Relaxed surfaces of MgPd2Sn (I4/mmm)

Miller indices refer to the conventional cell with roughly a = 4.5 Å, c = 12.9 Å. A slab's termination, or an adsorbate's site, needn't be the most stable one. Unless it was free, the lattice is the bulk crystal's, which may come from another functional.

A (114) slab with H added as an adsorbate (1 H, 8 Mg, 16 Pd and 8 Sn atoms), relaxed in RPBE with the first 16 atoms held:
33
Lattice="6.533 0 0 3.2665 9.3184 0 0 0 21.3501" pbc="T T F"
Sn 3.266 1.105 5.773
Sn 3.266 5.851 5.793
Mg 6.533 1.179 5.911
Mg 6.533 5.819 5.932
Pd 1.744 3.474 6.098
Pd 4.789 3.474 6.098
Pd 4.92 8.144 6.089
Pd 8.146 8.144 6.089
Pd 1.668 1.179 8.237
Pd 4.865 1.179 8.237
Sn 6.533 3.496 8.191
Mg 3.266 3.55 8.314
Pd 4.908 5.85 8.285
Pd 8.158 5.85 8.285
Sn 3.266 8.198 8.283
Mg 6.533 8.179 8.283
Sn 3.266 1.253 10.547
Mg 6.533 1.256 10.557
Pd 1.605 3.609 10.567
Pd 4.928 3.609 10.567
Mg 3.266 5.9 10.629
Sn 6.533 5.954 10.615
Pd 4.878 8.237 10.608
Pd 8.188 8.237 10.608
Pd 1.613 1.301 12.739
Pd 4.92 1.301 12.739
Mg 6.533 3.606 12.944
Pd 4.914 5.979 12.898
Pd 8.152 5.979 12.898
Sn 3.266 3.605 13.022
Sn 3.266 8.313 13.042
Mg 6.533 8.302 12.964
H 6.533 5.696 13.717

A (114) slab with H added as an adsorbate (1 H, 8 Mg, 16 Pd and 8 Sn atoms), relaxed in RPBE with the first 16 atoms held:
33
Lattice="6.533 0 0 3.2665 9.3184 0 0 0 21.3501" pbc="T T F"
Sn 3.266 1.105 5.773
Sn 3.266 5.851 5.793
Mg 6.533 1.179 5.911
Mg 6.533 5.819 5.932
Pd 1.744 3.474 6.098
Pd 4.789 3.474 6.098
Pd 4.92 8.144 6.089
Pd 8.146 8.144 6.089
Pd 1.668 1.179 8.237
Pd 4.865 1.179 8.237
Sn 6.533 3.496 8.191
Mg 3.266 3.55 8.314
Pd 4.908 5.85 8.285
Pd 8.158 5.85 8.285
Sn 3.266 8.198 8.283
Mg 6.533 8.179 8.283
Mg 6.533 1.313 10.534
Mg 3.266 5.942 10.537
Sn 3.266 1.293 10.616
Pd 1.623 3.644 10.553
Pd 4.91 3.644 10.553
Sn 6.533 6.018 10.626
Pd 4.854 8.334 10.638
Pd 8.211 8.334 10.638
Pd 4.832 5.969 12.75
Pd 8.234 5.969 12.75
Pd 1.506 1.332 12.824
Pd 5.027 1.332 12.824
Mg 6.533 3.725 12.91
Mg 6.533 8.3 12.942
Sn 3.266 3.621 13.007
Sn 3.266 8.252 13.046
H 6.533 1.805 13.742

A (114) slab with CO added as an adsorbate (1 C, 8 Mg, 1 O, 16 Pd and 8 Sn atoms), relaxed in RPBE with the first 16 atoms held:
34
Lattice="6.533 0 0 3.2665 9.3184 0 0 0 21.3501" pbc="T T F"
Sn 3.266 1.105 5.773
Sn 3.266 5.851 5.793
Mg 6.533 1.179 5.911
Mg 6.533 5.819 5.932
Pd 1.744 3.474 6.098
Pd 4.789 3.474 6.098
Pd 4.92 8.144 6.089
Pd 8.146 8.144 6.089
Pd 1.668 1.179 8.237
Pd 4.865 1.179 8.237
Sn 6.533 3.496 8.191
Mg 3.266 3.55 8.314
Pd 4.908 5.85 8.285
Pd 8.158 5.85 8.285
Sn 3.266 8.198 8.283
Mg 6.533 8.179 8.283
Sn 3.284 1.262 10.533
Mg 6.545 1.275 10.544
Pd 4.931 3.633 10.54
Pd 1.636 3.636 10.599
Mg 3.225 5.919 10.575
Sn 6.551 5.981 10.647
Pd 4.884 8.274 10.582
Pd 8.224 8.236 10.691
Pd 4.94 1.311 12.738
Pd 1.643 1.365 12.739
Pd 4.756 5.995 12.708
Mg 6.532 3.622 12.885
Mg 6.514 8.347 12.918
Sn 3.318 3.607 13.021
Pd 8.137 6.03 13.132
Sn 3.327 8.396 13.066
C 7.566 5.952 14.975
O 7.345 5.929 16.111

A (114) slab with CO added as an adsorbate (1 C, 8 Mg, 1 O, 16 Pd and 8 Sn atoms), relaxed in RPBE with the first 16 atoms held:
34
Lattice="6.533 0 0 3.2665 9.3184 0 0 0 21.3501" pbc="T T F"
Sn 3.266 1.105 5.773
Sn 3.266 5.851 5.793
Mg 6.533 1.179 5.911
Mg 6.533 5.819 5.932
Pd 1.744 3.474 6.098
Pd 4.789 3.474 6.098
Pd 4.92 8.144 6.089
Pd 8.146 8.144 6.089
Pd 1.668 1.179 8.237
Pd 4.865 1.179 8.237
Sn 6.533 3.496 8.191
Mg 3.266 3.55 8.314
Pd 4.908 5.85 8.285
Pd 8.158 5.85 8.285
Sn 3.266 8.198 8.283
Mg 6.533 8.179 8.283
Sn 3.266 1.242 10.525
Mg 6.533 1.232 10.535
Pd 1.622 3.619 10.575
Pd 4.911 3.619 10.575
Sn 6.533 5.943 10.593
Pd 4.866 8.199 10.632
Pd 8.2 8.199 10.632
Mg 3.266 5.893 10.673
Pd 1.615 1.279 12.715
Pd 4.918 1.279 12.715
Mg 6.533 3.493 12.884
Mg 6.533 8.379 12.919
Sn 3.266 3.59 13.038
Pd 5.071 5.956 13.035
Pd 7.995 5.956 13.035
Sn 3.266 8.285 13.067
C 6.533 5.853 14.514
O 6.533 5.833 15.692

A (114) slab (8 Mg, 16 Pd and 8 Sn atoms), relaxed in RPBE with the first 16 atoms held:
32
Lattice="6.533 0 0 3.2665 9.3184 0 0 0 21.3501" pbc="T T F"
Sn 3.266 1.105 5.773
Sn 3.266 5.851 5.793
Mg 6.533 1.179 5.911
Mg 6.533 5.819 5.932
Pd 1.744 3.474 6.098
Pd 4.789 3.474 6.098
Pd 4.92 8.144 6.089
Pd 8.146 8.144 6.089
Pd 1.668 1.179 8.237
Pd 4.865 1.179 8.237
Sn 6.533 3.496 8.191
Mg 3.266 3.55 8.314
Pd 4.908 5.85 8.285
Pd 8.158 5.85 8.285
Sn 3.266 8.198 8.283
Mg 6.533 8.179 8.283
Mg 3.267 5.928 10.538
Sn 3.267 1.269 10.556
Mg 6.534 1.293 10.56
Pd 1.625 3.627 10.563
Pd 4.908 3.627 10.566
Pd 4.861 8.294 10.608
Pd 8.205 8.294 10.606
Sn 6.534 5.986 10.653
Pd 1.614 1.325 12.757
Pd 4.922 1.325 12.756
Pd 4.791 5.988 12.752
Pd 8.276 5.989 12.751
Mg 6.534 3.65 12.92
Mg 6.534 8.286 12.938
Sn 3.267 3.614 13.049
Sn 3.267 8.359 13.074
